Relaxed structures: amorphous SiO2/HfO2 with an oxide layer of 75% Ba and 25% Be

Each slab has the added oxide between SiO2 below and HfO2 above. Learned potentials melted, quenched and relaxed it. DFT then relaxed only its middle, for up to 12 steps.

A slab (Ba6Be2Hf24O104Si24), relaxed in r2SCAN:
160
Lattice="10.5 0 0 0 10.5 0 0 0 30" pbc="T T F"
O 4.485 0.013 5.153
O 4.401 7.62 5.216
O 4.502 2.638 5.7
O 2.312 8.982 5.793
Si 3.951 9.093 5.752
O 3.802 5.15 5.895
Si 5.057 1.201 6.15
O 6.688 1.162 6.315
O 2.048 3.235 6.527
Si 3.596 3.694 6.544
Si 4.222 6.594 6.497
O 0.42 6.954 6.93
Si 1.615 8.083 7.003
O 8.996 0.065 7.202
O 10.227 4.294 7.153
O 5.656 6.439 7.239
O 4.698 9.013 7.216
O 8.428 6.353 7.428
O 2.917 7.122 7.411
Si 7.608 0.792 7.631
Si 0.862 3.185 7.628
O 4.47 0.941 7.667
Si 9.959 5.845 7.669
O 0.477 1.61 7.811
O 0.916 9.347 7.803
Si 10.395 0.1 8.064
O 4.059 3.789 8.091
Si 6.963 6.134 8.131
O 6.933 4.547 8.422
Si 5.059 10.08 8.364
O 8.03 2.126 8.503
O 6.671 10.283 8.53
O 1.39 3.783 9.054
Si 3.004 3.989 9.347
O 10.143 5.718 9.312
Si 7.384 3.312 9.354
O 10.009 0.137 9.617
O 6.982 6.877 9.577
O 4.698 0.298 9.942
O 3.191 5.446 9.93
O 4.021 8.114 9.856
O 3.418 2.716 10.244
O 6.106 2.718 10.189
O 8.583 3.749 10.379
Si 4.747 1.847 10.521
O 8.85 8.453 10.454
Si 9.684 4.945 10.668
Si 3.357 6.905 10.667
Si 7.816 7.295 10.929
Si 9.49 9.854 10.902
O 1.777 7.364 11.106
O 8.731 6.007 11.45
O 8.375 0.304 11.623
O 0.316 4.348 11.716
O 0.317 9.583 11.812
O 4.151 6.608 12.042
O 4.684 1.77 12.142
Ba 4.676 9.24 12.088
O 6.948 7.672 12.193
Si 1.176 8.26 12.307
Ba 6.725 4.523 12.927
O 2.268 2.818 13.069
Si 1.009 3.887 13.144
O 0.021 7.394 13.15
Si 7.93 0.388 13.191
O 2.268 8.812 13.335
Si 3.899 2.419 13.471
O 6.476 10.256 13.536
O 7.749 1.937 13.72
O 4.527 3.788 13.969
O 1.398 5.303 13.966
O 10.46 3.153 14.128
O 9.098 10.213 14.053
Ba 1.008 0.436 14.394
Si 0.293 6.465 14.442
O 3.994 1.131 14.464
Ba 3.812 6.449 14.456
Ba 7.759 8.146 14.65
Be 5.354 0.15 14.821
O 9.471 5.697 14.953
O 6.446 6.023 14.975
Si 7.593 1.959 15.375
O 7.379 3.56 15.545
O 4.912 9.241 15.462
O 0.785 7.452 15.65
O 6.527 0.822 15.847
Hf 9.531 3.827 15.854
O 9.094 1.788 16.113
Hf 6.53 5.495 16.835
O 4.804 6.706 16.955
O 0.446 3.809 17.19
Be 7.017 0.137 17.26
Hf 4.508 8.668 17.298
O 8.451 9.742 17.367
Hf 0.506 8.182 17.501
O 8.392 4.587 17.606
O 0.613 10.423 17.638
O 5.634 4.02 17.778
O 2.52 8.54 17.784
O 7.427 1.452 18.033
O 9.347 7.32 18.087
Ba 3.168 3.286 18.181
O 6.168 9.604 18.172
Hf 9.352 0.885 18.304
O 3.811 0.202 18.365
O 1.195 6.4 18.373
O 6.836 6.712 18.61
Hf 10.148 5.113 18.691
Hf 7.063 3.162 19.01
Hf 7.918 8.481 19.055
Hf 2.002 10.385 19.235
O 4.471 7.933 19.315
O 9.055 2.629 19.597
Hf 2.611 7.302 19.632
O 5.734 1.834 19.84
O 1.047 8.713 19.839
O 3.482 5.444 19.875
O 9.011 10.188 19.861
Hf 5.444 6.106 19.963
Hf 5.211 10.387 19.994
O 0.856 4.092 20.111
O 9.029 5.549 20.162
O 0.927 1.182 20.354
O 6.113 4.26 20.425
O 6.485 8.889 20.637
O 3.382 2.796 20.658
O 3.343 10.462 20.868
O 8.744 7.936 20.974
Hf 10.196 2.777 21.335
O 3.17 7.776 21.449
Hf 2.422 4.397 21.548
Hf 5.094 2.696 21.735
O 5.753 6.534 21.837
Hf 9.689 9.669 21.828
Hf 9.791 6.27 21.864
O 5.891 0.663 21.962
O 1.346 6.034 22.106
Hf 2.25 0.942 22.341
O 9.439 4.367 22.388
Hf 7.112 7.986 22.423
O 9.398 1.199 22.484
O 1.497 2.871 22.514
O 4.131 4.495 22.616
O 0.964 9.998 22.645
O 6.919 3.074 22.679
O 10.378 7.909 22.893
Hf 1.969 8.066 22.897
O 8.054 9.665 23.04
O 8.175 6.408 23.129
O 3.966 1.685 23.165
Hf 7.687 1.323 23.599
Hf 4.773 6.208 23.639
O 3.086 9.799 23.597
Hf 5.005 10.25 23.579
O 5.571 8.278 23.749
Hf 7.812 4.45 23.814
O 3.019 6.939 24.141
O 6.158 5.209 24.613
O 8.41 2.795 24.718
O 6.245 0.631 24.769

A slab (Ba6Be2Hf24O104Si24), relaxed in r2SCAN:
160
Lattice="10.5 0 0 0 10.5 0 0 0 29" pbc="T T F"
O 0.985 2.749 5.107
O 1.237 5.369 5.234
O 4.037 5.784 5.305
O 2.121 0.061 5.481
O 10.129 0.573 5.482
O 2.299 7.861 5.459
O 9.185 4.072 5.69
Si 1.067 1.28 5.816
Si 0.334 4.105 5.805
O 6.572 4.59 5.793
Si 2.515 6.272 5.782
O 8.583 8.67 5.787
O 7.373 2.01 5.869
O 6.233 7.219 5.853
Si 5.492 5.781 6.119
Si 7.741 3.559 6.321
O 6.373 9.893 6.326
Si 1.964 9.177 6.356
Si 9.562 9.841 6.395
Si 7.108 8.425 6.486
Si 7.122 0.737 6.885
O 0.416 9.106 6.906
O 8.574 0.166 7.412
O 1.441 1.63 7.385
O 0.587 4.054 7.405
O 2.531 6.176 7.4
O 5.068 5.57 7.679
O 2.905 9.26 7.682
O 7.752 3.458 7.977
O 3.155 3.699 7.95
O 7.347 8.009 8.045
O 6.284 1.317 8.141
Si 1.657 3.068 8.122
Si 3.575 5.255 8.234
O 4.915 8.233 9.04
Si 6.875 2.578 9.072
Si 3.35 8.652 9.119
Si 6.411 7.646 9.371
O 5.675 3.553 9.533
O 2.114 7.636 9.507
O 1.331 2.993 9.697
O 3.764 5.391 9.82
Ba 10.043 0.938 9.862
O 6.26 6.108 9.898
O 7.834 2.052 10.212
Si 5.243 4.892 10.346
O 3.104 9.509 10.525
O 7.168 8.29 10.677
Si 1.75 8.501 10.872
O 0.43 9.357 10.984
Si 1.412 3.308 11.393
O 1.311 4.915 11.713
O 2.899 2.849 11.832
O 8.007 5.849 11.822
O 0.185 2.422 11.901
O 5.108 4.463 11.886
Si 7.063 7.219 11.999
O 5.362 1.857 12.088
O 1.95 7.542 12.149
Si 4.395 3.048 12.501
O 5.593 7.285 12.525
Ba 5.363 9.94 12.631
Ba 7.835 2.903 12.752
Si 1.393 6.132 12.8
O 10.35 6.488 13.195
O 8.097 7.711 13.243
Si 8.771 6.155 13.303
Ba 9.915 9.533 13.466
O 7.61 0.487 13.663
O 4.348 3.275 14.077
O 2.317 5.901 14.059
O 8.257 5.051 14.286
Si 7.277 0.258 15.249
Ba 5.728 5.396 15.349
O 5.936 9.8 15.349
Be 3.586 3.076 15.44
Si 2.44 5.874 15.745
O 0.524 9.68 15.742
O 8.483 9.746 15.725
O 3.043 4.401 15.969
O 7.39 1.577 16.148
Ba 3.091 9.733 16.065
O 3.67 6.913 16.167
O 3.728 1.799 16.251
O 1.006 6.408 16.269
O 7.053 7.439 16.341
Be 6.114 8.628 16.419
Si 9.759 9.607 16.703
O 9.516 8.286 17.638
O 5.257 8.659 17.727
O 9.659 0.254 17.879
O 5.749 3.214 17.915
O 9.289 2.85 18.132
O 9.261 5.763 18.105
O 5.782 5.946 18.119
O 2.254 8.286 18.077
O 2.215 0.485 18.164
O 5.699 0.679 18.174
Hf 7.336 1.962 18.224
O 2.124 3.005 18.173
Hf 0.628 6.903 18.248
Hf 7.634 6.964 18.182
Hf 3.967 1.926 18.253
O 2.37 5.765 18.282
Hf 3.978 7.082 18.395
Hf 0.536 1.876 18.579
O 7.505 8.576 19.402
Hf 9.229 4.381 19.636
Hf 5.751 4.498 19.603
Hf 5.665 9.75 19.552
Hf 2.266 4.376 19.69
Hf 2.246 9.622 19.654
Hf 9.277 9.64 19.666
O 4.044 3.318 19.798
O 7.448 3.323 19.796
O 0.428 8.491 19.779
O 7.633 0.586 19.926
O 4.026 8.515 19.9
O 3.978 0.557 20.045
O 0.466 3.261 20.032
O 0.5 5.779 20.028
O 0.448 0.542 20.115
O 4.072 5.834 20.103
O 7.527 5.834 20.052
O 2.252 4.67 21.739
O 5.761 4.675 21.735
O 9.258 4.675 21.742
O 2.254 9.919 21.738
O 5.763 9.922 21.735
O 9.264 9.921 21.731
O 2.256 1.943 21.938
O 5.759 1.946 21.928
O 9.257 1.949 21.929
O 2.266 7.196 21.934
O 5.766 7.199 21.926
O 9.269 7.197 21.934
Hf 0.505 0.829 22.221
Hf 4.009 0.831 22.223
Hf 7.511 0.831 22.217
Hf 0.515 6.079 22.228
Hf 4.015 6.082 22.221
Hf 7.515 6.082 22.222
Hf 2.257 3.414 23.323
Hf 5.76 3.416 23.317
Hf 9.258 3.415 23.323
Hf 2.267 8.664 23.323
Hf 5.768 8.664 23.318
Hf 9.268 8.667 23.319
O 0.503 2.262 23.75
O 4.011 2.266 23.748
O 7.507 2.265 23.745
O 0.509 4.704 23.7
O 4.008 4.706 23.689
O 7.506 4.707 23.695
O 4.022 7.514 23.749
O 7.515 7.515 23.747
O 0.51 9.953 23.692
O 4.012 9.955 23.691
O 7.519 9.955 23.686
O 0.52 7.511 23.755

A slab (Ba6Be2Hf24O104Si24), relaxed in r2SCAN:
160
Lattice="10.5 0 0 0 10.5 0 0 0 29" pbc="T T F"
O 3.092 10.142 5.144
O 5.09 1.649 5.161
O 2.459 2.173 5.177
O 7.808 2.2 5.426
O 2.63 7.328 5.451
Si 3.602 1.123 5.646
O 10.441 2.784 5.741
O 6.095 4.151 5.688
O 2.141 4.635 5.834
O 9.418 0.23 5.905
Si 6.279 2.517 5.878
O 0.182 6.115 5.896
Si 3.26 8.761 5.994
Si 1.507 3.139 6.073
Si 9.194 1.832 6.203
Si 1.749 6.162 6.227
O 4.846 8.746 6.218
O 8.343 5.433 6.333
O 9.32 8.074 6.461
O 6.265 6.781 6.633
Si 6.777 5.261 6.678
Si 9.443 6.507 6.833
O 7.219 9.412 6.756
Si 8.832 9.543 6.857
Si 6.088 8.315 7.124
O 3.617 1.126 7.277
O 6.202 2.205 7.477
O 2.619 8.9 7.472
O 1.699 2.822 7.668
O 8.988 1.961 7.827
O 1.749 6.509 7.834
O 6.53 4.688 8.178
Si 3.077 2.262 8.304
O 4.138 3.494 8.405
O 9.324 9.931 8.356
O 9.465 6.393 8.464
Si 2.61 7.685 8.546
Si 5.746 3.326 8.555
O 5.972 8.357 8.756
O 3.969 6.852 8.86
Si 9.216 0.884 9.041
O 2.7 1.754 9.781
Si 5.019 7.641 9.845
O 1.775 8.242 9.773
O 7.869 0.853 9.932
O 0.084 1.116 9.877
O 6.247 3.225 10.124
Si 9.304 6.173 10.051
O 8.561 4.737 10.335
O 8.513 7.519 10.56
Si 1.463 1.217 10.73
O 5.763 6.601 10.793
O 4.125 8.658 10.786
O 0.207 6.181 10.907
Si 7.465 3.793 11.119
Si 2.513 8.802 11.09
O 2.035 10.299 11.299
Si 7.575 0.866 11.537
O 8.089 2.45 11.839
O 1.305 2.151 12.005
Si 8.463 8.303 11.991
O 8.325 9.923 11.988
O 6.126 0.777 12.175
O 2.007 7.786 12.25
O 6.88 4.814 12.261
Si 0.614 6.874 12.347
Si 6.201 6.318 12.351
Ba 3.093 4.301 12.504
O 9.873 7.902 12.736
O 7.246 7.531 12.787
Be 5.314 1.276 13.335
O 4.967 6.236 13.341
Be 1.401 1.458 13.436
O 0.919 5.807 13.473
O 4.955 2.781 13.849
O 0.822 0.225 14.053
O 2.403 2.4 14.217
O 4.402 0.514 14.38
Si 3.852 1.991 14.847
Ba 3.995 8.255 15.111
Ba 9.893 7.485 15.542
Ba 5.786 4.85 15.642
Ba 0.919 4.253 15.726
Hf 0.625 0.182 16.012
O 8.205 5.859 16.107
O 0.134 2.037 16.151
O 3.296 5.692 16.16
O 2.237 9.401 16.313
O 3.858 2.529 16.353
O 9.381 9.872 16.622
Ba 8.38 2.203 17.318
O 9.834 4.411 17.792
O 6.852 4.218 17.888
O 4.166 7.715 17.863
O 6.902 0.211 17.968
O 1.516 0.609 18.017
O 1.582 7.465 18.034
O 9.437 7.482 18.036
O 6.901 7.559 17.992
O 4.099 0.425 18.11
O 2.038 4.021 18.093
Hf 2.973 5.969 18.109
Hf 2.985 2.149 18.248
Hf 8.315 5.747 18.168
Hf 8.167 9.157 18.29
Hf 2.926 9.28 18.344
O 4.586 5.598 19.273
O 9.852 2.27 19.445
O 4.55 2.527 19.366
Hf 5.672 0.498 19.52
Hf 0.422 4.088 19.508
Hf 5.599 7.513 19.526
Hf 5.923 3.986 19.642
Hf 0.316 7.48 19.603
O 9.72 9.488 19.554
Hf 0.383 0.639 19.709
O 4.518 9.227 19.831
O 9.733 5.753 19.867
O 1.87 2.222 20.044
O 1.779 5.817 19.994
O 7.046 5.793 20.027
O 1.748 9.267 20.02
O 6.964 2.227 20.051
O 7.043 9.212 20.052
O 0.64 0.526 21.693
O 5.889 0.521 21.704
O 0.635 4.021 21.693
O 5.885 4.015 21.706
O 0.637 7.523 21.695
O 5.886 7.511 21.706
O 3.169 0.52 21.888
O 8.418 0.518 21.898
O 3.165 4.024 21.891
O 8.412 4.016 21.906
O 3.167 7.523 21.89
O 8.415 7.518 21.901
Hf 2.051 2.272 22.172
Hf 7.301 2.266 22.193
Hf 2.05 5.773 22.174
Hf 7.301 5.767 22.192
Hf 2.052 9.273 22.174
Hf 7.304 9.268 22.188
Hf 4.635 0.519 23.285
Hf 9.893 0.519 23.283
Hf 4.634 4.02 23.287
Hf 9.892 4.017 23.285
Hf 4.634 7.519 23.287
Hf 9.891 7.519 23.284
O 0.686 9.274 23.649
O 0.688 2.272 23.65
O 3.488 2.271 23.701
O 5.931 2.266 23.665
O 8.745 2.266 23.718
O 0.687 5.77 23.651
O 3.488 5.773 23.706
O 5.931 5.764 23.665
O 8.746 5.77 23.715
O 3.487 9.271 23.709
O 5.93 9.268 23.656
O 8.745 9.27 23.715

A slab (Ba6Be2Hf24O104Si24), relaxed in r2SCAN:
160
Lattice="10.5 0 0 0 10.5 0 0 0 29" pbc="T T F"
O 4.387 8.602 5.152
O 2.157 7.042 5.292
O 7.006 9.18 5.317
O 1.742 9.541 5.37
O 4.971 0.527 5.562
O 9.665 8.575 5.579
Si 2.89 8.423 5.727
Si 5.517 9.542 5.869
O 5.868 2.868 6.006
O 2.182 4.626 6.031
O 10.315 5.756 5.972
O 10.125 0.453 6.099
O 7.888 6.806 6.075
O 8.047 4.34 6.176
Si 8.16 8.385 6.151
Si 0.329 9.527 6.189
O 3.144 2.26 6.315
Si 1.388 6 6.269
Si 4.702 1.822 6.473
O 0.4 2.81 6.49
Si 8.85 5.644 6.64
Si 1.938 3.24 6.794
Si 7.188 3.207 6.898
Si 9.874 1.693 7.071
O 8.286 2.009 7.054
O 3.113 8.473 7.344
O 5.635 9.435 7.482
O 8.072 8.752 7.745
O 0.643 9.047 7.727
O 1.496 6.551 7.801
O 4.987 1.571 8.066
O 8.966 5.626 8.264
Si 1.843 8.073 8.268
O 1.97 3.516 8.379
O 6.578 3.609 8.368
O 10.328 1.296 8.556
Si 6.776 9.222 8.609
Si 5.49 2.644 9.199
O 7.324 0.062 9.292
O 6.343 8.012 9.584
O 9.804 3.769 9.724
Si 9.116 5.247 9.825
O 2.129 8.271 9.844
Si 10.278 2.256 9.865
O 4.066 3.07 9.893
Si 2.466 3.4 9.894
O 6.366 2.095 10.436
O 1.299 2.336 10.526
Si 7.492 0.964 10.628
O 2.331 4.831 10.584
O 7.692 5.111 10.596
O 9.087 1.511 10.728
O 4.654 6.077 10.714
O 10.027 6.252 10.748
Si 5.538 7.454 10.878
O 4.487 8.644 11.234
Si 2.859 8.449 11.361
Ba 10.194 9.415 11.506
Si 3.349 5.566 11.62
O 7.29 10.393 11.8
O 6.636 7.088 12.015
Si 7.297 5.57 12.135
O 2.699 6.984 12.105
O 2.216 9.65 12.14
Si 10.209 6.201 12.451
O 3.64 4.523 12.789
O 8.702 5.722 12.93
O 6.425 4.626 13.029
O 0.701 5.098 13.009
O 7.455 2.085 13.088
O 10.463 7.625 13.109
Ba 9.98 2.888 13.211
Si 7.649 0.494 13.341
O 9.252 0.23 13.456
Be 6.699 3.251 13.889
Ba 4.212 0.375 14.192
O 5.159 2.768 14.219
Si 3.924 3.8 14.253
O 6.744 10.295 14.437
O 2.59 2.944 14.71
O 7.784 3.73 15.133
O 4.184 5.039 15.271
Ba 1.281 6.39 15.273
O 10.435 2.4 15.545
Ba 6.837 6.091 15.601
Ba 9.309 10.279 16.004
O 2.379 0.327 16.08
Hf 1.711 2.287 16.514
O 9.336 5.705 16.538
Hf 9.017 3.506 16.649
Be 3.64 4.987 16.715
O 8.244 1.671 17.247
O 3.289 6.393 17.194
O 0.543 8.218 17.24
O 3.273 3.593 17.318
O 8.182 8.614 17.47
O 0.511 3.662 17.601
Hf 1.92 9.635 17.657
O 0.638 0.861 17.808
O 3.802 8.998 18.011
Hf 9.41 7.056 18.106
O 7.65 3.812 18.227
O 7.338 6.643 18.553
O 3.985 1.425 18.738
Hf 7.608 1.728 19.086
Hf 3.719 6.824 19.082
O 6.284 0.121 19.192
O 5.1 5.185 19.176
Hf 3.872 3.359 19.273
Hf 7.423 8.881 19.315
O 9.592 5.465 19.381
O 8.894 0.101 19.485
Hf 0.673 4.298 19.494
O 2.471 5.118 19.455
Hf 7.066 5.012 19.597
Hf 4.248 10.16 19.564
O 2.06 10.296 19.574
Hf 0.271 0.759 19.782
O 9.48 2.55 19.937
O 5.503 8.133 19.914
O 1.935 2.61 19.969
O 5.908 2.852 19.954
O 2.338 7.795 19.985
O 9.138 8.017 19.953
O 0.452 4.096 21.577
O 3.953 4.097 21.578
O 7.455 4.093 21.577
O 0.461 9.347 21.573
O 3.96 9.342 21.573
O 7.454 9.345 21.576
O 0.453 1.571 21.77
O 3.956 1.568 21.764
O 7.451 1.568 21.768
O 0.45 6.819 21.771
O 3.954 6.817 21.774
O 7.458 6.815 21.765
Hf 2.204 2.686 22.057
Hf 5.703 2.688 22.059
Hf 9.202 2.685 22.059
Hf 2.203 7.933 22.056
Hf 5.707 7.933 22.058
Hf 9.203 7.935 22.056
Hf 0.455 0.098 23.157
Hf 3.956 0.098 23.155
Hf 7.452 0.1 23.159
Hf 0.449 5.348 23.162
Hf 3.951 5.347 23.164
Hf 7.454 5.349 23.161
O 2.201 4.052 23.532
O 5.7 4.055 23.534
O 9.201 4.056 23.532
O 2.208 9.302 23.528
O 5.707 9.305 23.53
O 9.207 9.308 23.524
O 2.208 1.244 23.58
O 5.701 1.249 23.587
O 9.201 1.248 23.586
O 2.197 6.494 23.586
O 5.706 6.497 23.584
O 9.2 6.5 23.591

A slab (Ba6Be2Hf24O104Si24), relaxed in r2SCAN:
160
Lattice="10.5 0 0 0 10.5 0 0 0 29" pbc="T T F"
O 1.002 2.716 5.21
O 2.278 7.878 5.232
O 2.104 0.169 5.273
O 9.487 4.816 5.328
O 1.642 5.239 5.339
O 3.65 2.209 5.476
O 10.461 9.365 5.535
Si 2.14 1.703 5.825
Si 0.465 4.179 5.753
Si 1.547 9.244 5.814
O 4.192 6.049 5.918
Si 2.596 6.413 5.937
O 9.032 7.354 5.918
O 7.857 9.764 5.881
O 6.905 5.936 5.976
O 5.622 3.816 6.074
O 6.033 1.217 6.247
Si 8.516 5.862 6.189
Si 9.152 8.893 6.346
Si 4.952 2.414 6.423
Si 5.515 5.344 6.59
Si 6.982 0.121 6.949
O 0.287 3.91 7.343
O 1.738 9.137 7.418
O 2.01 1.713 7.461
O 2.138 6.531 7.492
O 8.753 5.523 7.753
O 6.092 9.52 7.779
O 8.085 0.843 7.933
O 4.447 2.524 7.974
O 9.304 9.105 7.982
O 5.449 5.414 8.226
O 3.814 0.083 8.341
Si 2.284 7.912 8.314
Si 9.769 4.477 8.443
Si 3.244 1.565 8.503
O 3.886 8.082 8.563
Si 4.805 9.402 8.75
Si 8.861 10.31 8.935
O 8.941 3.31 9.202
O 6.235 3.222 9.62
O 0.124 5.284 9.579
O 1.396 7.993 9.646
Si 5.857 4.815 9.663
O 9.914 0.61 9.934
O 2.671 1.914 9.956
Si 7.73 3.505 10.246
O 5.306 9.386 10.245
O 7.364 5.155 10.338
O 8.317 9.425 10.268
O 4.842 5.379 10.797
O 2.327 4.997 11.036
Si 0.738 5.326 11.076
Si 1.308 8.187 11.228
Si 9.454 10.166 11.215
Si 2.927 1.937 11.557
O 7.913 2.624 11.551
Ba 6.408 7.79 11.664
O 0.22 9.311 11.738
O 4.025 3.105 11.812
Si 3.725 4.686 11.783
O 0.646 6.816 11.789
O 2.75 8.518 11.824
O 3.537 0.538 12.021
O 10.438 4.374 12.052
O 1.608 2.244 12.419
O 8.652 0.225 12.492
Be 0.286 2.989 12.499
Si 3.498 9.638 12.793
Si 8.31 1.81 12.913
O 3.763 5.194 13.309
O 9.739 2.354 13.376
O 4.916 9.157 13.387
O 6.085 6.407 13.894
O 7.234 1.887 14.058
O 2.636 9.636 14.172
Si 4.625 6.12 14.445
O 3.518 7.267 14.74
Be 3.96 8.778 14.828
Ba 0.802 7.564 14.852
Ba 0.805 0.768 14.978
Ba 8.099 4.209 15.226
Ba 6.919 10.271 15.42
Ba 2.145 4.068 15.686
O 9.716 9.335 15.825
O 4.644 5.281 15.856
O 9.931 2.502 16.036
O 10.252 5.627 16.004
O 4.591 9.261 16.141
O 3.467 2.142 16.452
O 8.44 0.536 17.641
O 6.045 3.875 17.718
O 6.107 7.446 17.748
O 0.794 7.683 17.692
O 0.598 0.514 17.769
O 8.674 4.107 17.785
Hf 4.956 5.697 17.838
O 8.764 7.429 17.784
Hf 9.728 9.286 17.806
O 5.641 0.51 17.9
Hf 9.768 2.26 17.929
O 0.754 3.9 17.901
Hf 4.599 2.359 17.981
Hf 9.966 5.754 17.961
Hf 4.727 8.997 18.049
O 3.511 4.359 18.33
O 3.596 7.144 18.37
O 3.016 9.518 18.992
Hf 7.175 0.532 19.321
O 3.078 2.026 19.304
Hf 1.899 7.685 19.304
Hf 1.747 0.508 19.4
Hf 1.945 3.822 19.427
Hf 7.32 3.993 19.373
Hf 7.407 7.464 19.358
O 8.355 9.292 19.442
O 8.355 2.234 19.522
O 8.506 5.739 19.647
O 5.888 5.692 19.745
O 0.969 5.794 19.681
O 0.572 2.239 19.846
O 5.848 2.295 19.846
O 5.856 9.188 19.812
O 0.586 9.258 19.828
O 1.783 0.502 21.485
O 7.03 0.498 21.473
O 1.787 4 21.492
O 7.033 4.005 21.476
O 1.784 7.495 21.485
O 7.032 7.497 21.48
O 4.504 0.491 21.674
O 9.759 0.501 21.675
O 4.509 3.994 21.682
O 9.76 3.997 21.679
O 4.507 7.492 21.68
O 9.758 7.499 21.673
Hf 0.377 2.249 21.974
Hf 5.62 2.243 21.957
Hf 0.378 5.748 21.97
Hf 5.626 5.744 21.968
Hf 0.375 9.248 21.965
Hf 5.621 9.244 21.962
Hf 3.039 0.49 23.07
Hf 8.287 0.498 23.059
Hf 3.042 3.991 23.075
Hf 8.287 3.997 23.062
Hf 3.039 7.49 23.071
Hf 8.29 7.498 23.062
O 1.748 2.243 23.449
O 6.995 2.25 23.425
O 1.747 5.75 23.447
O 6.997 5.749 23.441
O 1.748 9.247 23.436
O 6.995 9.254 23.431
O 4.191 2.238 23.492
O 9.435 2.247 23.495
O 4.191 5.74 23.498
O 9.437 5.75 23.488
O 4.19 9.24 23.495
O 9.437 9.248 23.488

A slab (Ba6Be2Hf24O104Si24), relaxed in r2SCAN:
160
Lattice="10.5 0 0 0 10.5 0 0 0 29" pbc="T T F"
O 3.56 4.599 5.119
O 1.228 3.155 5.322
O 5.62 2.829 5.445
O 6.222 5.467 5.373
O 1.014 5.761 5.472
O 0.452 0.403 5.716
O 6.392 0.08 5.83
Si 5.069 4.354 5.766
Si 2.032 4.522 5.771
O 8.871 6.285 5.787
O 6.923 8.059 5.894
O 0.21 8.219 5.977
Si 7.275 6.494 6.128
Si 0.953 1.858 6.283
Si 10.4 6.647 6.273
Si 6.131 1.59 6.397
Si 10.399 9.663 6.649
Si 7.186 9.444 6.709
O 8.786 9.761 6.82
O 2.431 1.623 6.892
O 7.603 1.926 6.957
O 10.278 2.245 7.337
O 4.848 4.446 7.372
O 2.263 4.556 7.383
O 5.017 1.381 7.551
O 8.531 4.134 7.712
O 7.056 6.276 7.72
Si 8.781 2.547 7.844
O 0.083 6.417 7.883
Si 3.51 1.493 8.085
O 0.661 9.747 8.095
O 6.623 9.384 8.244
Si 3.548 4.322 8.342
Si 7.683 5.137 8.65
O 3.064 0.186 8.894
O 3.448 2.837 8.989
Si 1.494 10.372 9.345
O 8.888 2.204 9.425
O 3.612 5.489 9.402
Si 10.426 5.697 9.354
O 0.323 4.076 9.509
O 6.551 4.421 9.559
O 8.814 5.746 9.651
O 0.866 1.346 9.86
Si 6.551 9.377 9.915
Si 10.301 2.634 10.151
O 0.806 6.632 10.286
O 4.996 9.068 10.325
Be 1.708 7.769 10.515
O 1.591 9.265 10.485
O 6.923 0.327 10.6
O 7.377 8.169 10.713
Si 3.561 5.607 10.987
O 3.285 7.245 11.124
Si 6.396 4.404 11.163
O 4.69 1.485 11.519
O 4.857 4.816 11.571
Si 6.226 1.338 11.716
O 10.181 2.796 11.733
O 2.325 4.91 11.674
Si 4.393 8.395 11.654
O 6.812 2.946 11.763
O 7.244 5.593 11.866
Ba 2.437 2.032 12.018
Si 7.136 7.251 12.093
O 5.52 7.494 12.4
O 3.646 9.255 12.747
Be 9.831 3.839 12.848
O 10.463 5.256 12.813
Si 1.542 5.24 13.099
O 1.284 0.073 13.262
O 6.538 0.77 13.251
O 7.892 7.532 13.448
O 9.018 0.186 13.6
O 1.884 6.743 13.685
O 1.996 3.958 13.93
Hf 2.107 8.75 13.968
Si 10.498 0.098 14.239
O 9.082 3.663 14.17
Si 7.643 0.475 14.415
Ba 6.425 3.864 14.569
O 0.203 9.086 14.897
Ba 9.597 6.514 14.96
O 0.177 1.317 15.303
O 7.709 1.756 15.398
O 7.331 9.822 15.547
O 3.027 9.011 15.572
Ba 5.375 8.124 15.734
Ba 2.779 2.74 15.91
Hf 9.417 2.885 15.966
O 4.523 4.785 16.109
O 0.431 4.088 16.6
O 8.014 4.375 16.596
Ba 0.919 9.976 17.355
Hf 7.618 10.483 17.545
O 9.254 1.477 17.663
O 2.426 1.27 17.833
O 6.23 1.361 17.789
O 2.476 6.431 17.919
O 5.971 6.508 17.889
Hf 4.276 5.23 17.973
O 9.587 6.127 18.097
O 6.37 9.086 18.14
Hf 0.929 5.018 18.319
O 2.817 3.897 18.449
Hf 7.583 5.119 18.394
O 9 9.096 18.351
O 5.739 4.064 18.756
O 0.522 3.435 19.418
O 0.9 8.63 19.445
O 4.061 8.787 19.424
Hf 2.382 2.16 19.497
Hf 6.116 2.234 19.513
O 8.091 3.56 19.486
Hf 9.639 7.628 19.51
Hf 5.785 7.792 19.52
Hf 9.518 2.079 19.588
Hf 2.55 7.588 19.635
O 7.714 6.627 19.947
O 7.756 0.966 20.015
O 4.282 1.512 20.034
O 4.292 6.267 19.998
O 0.723 0.993 20.064
O 0.804 6.182 20.072
O 2.509 2.262 21.697
O 6.011 2.266 21.694
O 9.503 2.268 21.698
O 2.525 7.511 21.69
O 6.018 7.515 21.69
O 9.511 7.516 21.696
O 2.517 4.984 21.889
O 6.017 4.987 21.892
O 9.517 4.99 21.899
O 2.513 10.236 21.886
O 6.018 10.239 21.885
O 9.515 10.238 21.888
Hf 0.764 0.852 22.179
Hf 4.265 0.853 22.174
Hf 7.765 0.858 22.177
Hf 0.769 6.099 22.179
Hf 4.269 6.102 22.176
Hf 7.765 6.106 22.182
Hf 2.515 3.516 23.282
Hf 6.014 3.516 23.282
Hf 9.512 3.517 23.286
Hf 2.519 8.764 23.275
Hf 6.018 8.767 23.274
Hf 9.516 8.769 23.279
O 4.264 2.222 23.649
O 0.774 7.47 23.646
O 4.272 7.473 23.647
O 0.759 2.22 23.652
O 7.758 2.224 23.655
O 0.769 4.662 23.712
O 4.263 4.665 23.707
O 7.764 4.667 23.711
O 7.762 7.475 23.654
O 0.767 9.911 23.705
O 4.266 9.915 23.699
O 7.768 9.918 23.702
